Relaxed structures: LaBiO4

In LaBiO4, a fraction x of the Bi atoms was replaced by Sb. Every composition used one cell of 12 atoms with 2 of these sites, and the atoms and the lattice relaxed.

LaBiO4 (I41/a), unstable to distortion according to a learned potential, relaxed in PBEsol (VASP):
{"group": "I4_1/a", "origin": 2, "cell": {"a": 5.512, "c": 11.579}, "sites": [["Bi", "4a", 0, 0.25, 0.125], ["La", "4b", 0, 0.25, 0.625], ["O", "16f", 0.1904, 0.003, 0.2192]]}

La2BiSbO8 (I-4), unstable to distortion according to a learned potential, relaxed in PBEsol (VASP):
{"group": "I-4", "cell": {"a": 5.46, "c": 11.581}, "sites": [["Bi", "2b", 0, 0, 0.5], ["La", "2a", 0, 0, 0], ["La", "2c", 0, 0.5, 0.25], ["O", "8g", 0.1793, 0.2647, 0.8393], ["O", "8g", 0.1823, 0.7427, 0.408], ["Sb", "2d", 0, 0.5, 0.75]]}

La2BiSbO8 (I-4), unstable to distortion according to a learned potential, relaxed in r2SCAN (VASP):
{"group": "I-4", "cell": {"a": 5.485, "c": 11.705}, "sites": [["Bi", "2b", 0, 0, 0.5], ["La", "2a", 0, 0, 0], ["La", "2c", 0, 0.5, 0.25], ["O", "8g", 0.1745, 0.2647, 0.8373], ["O", "8g", 0.1772, 0.7412, 0.4101], ["Sb", "2d", 0, 0.5, 0.75]]}

LaSbO4 (I41/a), relaxed in PBEsol (VASP):
{"group": "I4_1/a", "origin": 2, "cell": {"a": 5.404, "c": 11.573}, "sites": [["La", "4b", 0, 0.25, 0.625], ["O", "16f", 0.1716, 0.0045, 0.2128], ["Sb", "4a", 0, 0.25, 0.125]]}
